Relaxed structures: Fm-3m Ag(111) on P-62m Pt2Ge(11-21)

8 cells of Ag(111) on 1 of Pt2Ge(11-21), with [2-31] along [1-213]; the film is strained by +0.7% and −2.3% in the plane and +0.8% along its normal. The learned potential PET-MAD placed the film on the substrate, for up to three pairs of terminations. DFT then relaxed up to 6 Å on each side of the interface, with the rest of the substrate held and the rest of the film rigid, and the same atoms of each slab alone.

The interface (Ag40Ge15Pt30), relaxed in r2SCAN+rVV10:
85
Lattice="7.5916 0 0 1.3085 7.478 0 0 0 35.84" pbc="T T F"
Ge 1.921 6.757 6.721
Pt 3.5 4.883 7.004
Pt 0.481 1.737 7.275
Ge 2.77 2.581 7.337
Pt 5.335 2.682 7.28
Ge 5.897 5.19 7.335
Pt 7.113 7.304 7.271
Pt 2.943 0.032 7.679
Pt 8.377 4.59 7.689
Ge 6.328 1.514 9.156
Pt 1.703 7.021 9.287
Pt 3.732 2.045 9.578
Pt 6.246 4.157 9.58
Pt 3.501 4.861 9.733
Pt 0.966 2.278 10.085
Pt 6.491 6.925 10.078
Ge 0.864 4.939 10.236
Ge 3.903 7.474 10.227
Ge 4.639 3.516 11.518
Pt 6.291 1.548 11.687
Pt 2.122 3.961 12.061
Pt 4.633 6.071 12.061
Pt 1.842 6.843 12.12
Pt 3.5 1.444 12.454
Pt 6.874 4.279 12.454
Ge 0.936 1.906 12.588
Ge 6.868 6.883 12.625
Ge 2.857 5.558 13.989
Pt 4.622 3.625 14.128
Pt 1.486 0.598 14.551
Pt 6.248 1.203 14.578
Pt 7.942 5.872 14.58
Pt 1.798 3.41 14.783
Pt 5.046 6.343 14.839
Ge 6.925 3.57 15.046
Ge 3.752 1.51 15.069
Ge 7.911 7.139 16.723
Ge 4.082 5.732 17.025
Ge 1.548 2.602 17.122
Pt 6.461 5.021 17.053
Pt 4.285 0.392 17.218
Pt 6.674 2.155 17.242
Pt 4.036 3.226 17.154
Pt 1.703 5.022 17.18
Pt 1.327 0.227 17.337
Ag 7.466 4.013 19.454
Ag 4.799 4.933 19.538
Ag 6.967 6.797 19.512
Ag 5.153 2.11 19.555
Ag 2.548 3.129 19.608
Ag 2.964 0.3 19.673
Ag 0.252 1.243 19.704
Ag 2.086 5.953 19.695
Ag 5.827 3.676 21.91
Ag 8.02 5.55 21.933
Ag 5.355 6.481 21.943
Ag 6.238 0.873 21.959
Ag 3.589 1.839 21.977
Ag 0.908 2.787 21.953
Ag 3.151 4.634 21.961
Ag 2.669 7.451 21.997
Ag 4.641 0.575 24.295
Ag 1.958 1.51 24.295
Ag 6.866 2.444 24.295
Ag 4.183 3.379 24.295
Ag 1.499 4.314 24.295
Ag 6.408 5.249 24.295
Ag 3.724 6.183 24.295
Ag 8.633 7.118 24.295
Ag 3.025 0.241 26.656
Ag 0.342 1.176 26.656
Ag 5.25 2.11 26.656
Ag 2.567 3.045 26.656
Ag 7.475 3.98 26.656
Ag 4.792 4.915 26.656
Ag 2.108 5.849 26.656
Ag 7.017 6.784 26.656
Ag 6.315 0.842 29.041
Ag 3.632 1.777 29.041
Ag 0.948 2.712 29.041
Ag 5.857 3.646 29.041
Ag 3.173 4.581 29.041
Ag 8.082 5.516 29.041
Ag 5.398 6.451 29.041
Ag 2.715 7.385 29.041

The strained slab of Fm-3m Ag(111) alone (Ag40), relaxed in r2SCAN+rVV10:
40
Lattice="7.5916 0 0 1.3085 7.478 0 0 0 23.04" pbc="T T F"
Ag 2.941 0.29 6.78
Ag 0.258 1.225 6.781
Ag 5.167 2.16 6.779
Ag 2.484 3.094 6.781
Ag 7.392 4.03 6.78
Ag 4.708 4.964 6.779
Ag 2.025 5.899 6.781
Ag 6.933 6.834 6.779
Ag 6.233 0.891 9.172
Ag 3.55 1.826 9.172
Ag 0.866 2.76 9.172
Ag 5.775 3.695 9.172
Ag 3.091 4.63 9.172
Ag 8 5.565 9.172
Ag 5.316 6.499 9.172
Ag 2.633 7.434 9.172
Ag 4.616 0.554 11.521
Ag 1.933 1.489 11.521
Ag 6.841 2.424 11.521
Ag 4.158 3.359 11.521
Ag 1.474 4.293 11.521
Ag 6.383 5.228 11.521
Ag 3.7 6.163 11.521
Ag 8.608 7.098 11.521
Ag 3 0.22 13.881
Ag 0.317 1.155 13.881
Ag 5.225 2.09 13.881
Ag 2.542 3.025 13.881
Ag 7.45 3.959 13.881
Ag 4.767 4.894 13.881
Ag 2.084 5.829 13.881
Ag 6.992 6.764 13.881
Ag 6.29 0.822 16.267
Ag 3.607 1.757 16.267
Ag 0.923 2.691 16.267
Ag 5.832 3.626 16.267
Ag 3.148 4.561 16.267
Ag 8.057 5.495 16.267
Ag 5.374 6.43 16.267
Ag 2.69 7.365 16.267
